Relaxed structures: CuGeF6

In CuGeF6, every Cu atom was replaced by Cr or Ni. Each began in the structure of CuGeF6, and the atoms and the lattice relaxed within its symmetry.

CuGeF6 (P-1), spin-polarized, relaxed in PBEsol:
{"group": "P-1", "cell": {"a": 4.873, "b": 5.046, "c": 5.172, "alpha": 62.99, "beta": 89.77, "gamma": 61.85}, "sites": [["Cu", "1a", 0, 0, 0], ["F", "2i", 0.1364, 0.1223, 0.2546], ["F", "2i", 0.255, 0.1277, 0.742], ["F", "2i", 0.4114, 0.4338, 0.2799], ["Ge", "1f", 0.5, 0, 0.5]]}

CuGeF6 (P-1), spin-polarized, relaxed in HISS:
{"group": "P-1", "cell": {"a": 4.995, "b": 5.136, "c": 5.195, "alpha": 62.17, "beta": 89.89, "gamma": 61.6}, "sites": [["Cu", "1a", 0, 0, 0], ["F", "2i", 0.1633, 0.0979, 0.2576], ["F", "2i", 0.2585, 0.1005, 0.7398], ["F", "2i", 0.386, 0.4377, 0.279], ["Ge", "1f", 0.5, 0, 0.5]]}

NiGeF6 (R-3), spin-polarized, relaxed in r2SCAN:
{"group": "R-3", "cell": {"a": 4.905, "c": 13.183}, "sites": [["F", "18f", 0.0205, 0.3813, 0.2456], ["Ge", "3b", 0, 0, 0.5], ["Ni", "3a", 0, 0, 0]]}

NiGeF6 (R-3), spin-polarized, relaxed in HISS:
{"group": "R-3", "cell": {"a": 5.064, "c": 13.126}, "sites": [["F", "18f", 0.0213, 0.6117, 0.2452], ["Ge", "3b", 0, 0, 0.5], ["Ni", "3a", 0, 0, 0]]}

CrGeF6 (P-1), held on the lattice of CuGeF6, spin-polarized, relaxed in PBEsol:
{"group": "P-1", "cell": {"a": 4.873, "b": 5.046, "c": 5.172, "alpha": 62.99, "beta": 89.77, "gamma": 61.85}, "sites": [["Cr", "1a", 0, 0, 0], ["F", "2i", 0.128, 0.1348, 0.2586], ["F", "2i", 0.2629, 0.1364, 0.7415], ["F", "2i", 0.4232, 0.4312, 0.2775], ["Ge", "1f", 0.5, 0, 0.5]]}

CrGeF6 (P-1), held on the lattice of CuGeF6, spin-polarized, relaxed in r2SCAN:
{"group": "P-1", "cell": {"a": 4.829, "b": 4.955, "c": 5.164, "alpha": 63.11, "beta": 89.73, "gamma": 61.68}, "sites": [["Cr", "1a", 0, 0, 0], ["F", "2i", 0.1264, 0.1464, 0.2573], ["F", "2i", 0.2636, 0.1467, 0.7354], ["F", "2i", 0.4404, 0.4273, 0.2793], ["Ge", "1f", 0.5, 0, 0.5]]}

CrGeF6 (P-1), held on the lattice of CuGeF6, spin-polarized, relaxed in HISS:
{"group": "P-1", "cell": {"a": 4.997, "b": 5.139, "c": 5.195, "alpha": 62.17, "beta": 89.9, "gamma": 61.62}, "sites": [["Cr", "1a", 0, 0, 0], ["F", "2i", 0.1492, 0.1237, 0.2587], ["F", "2i", 0.2673, 0.1189, 0.736], ["F", "2i", 0.4154, 0.4264, 0.2804], ["Ge", "1f", 0.5, 0, 0.5]]}
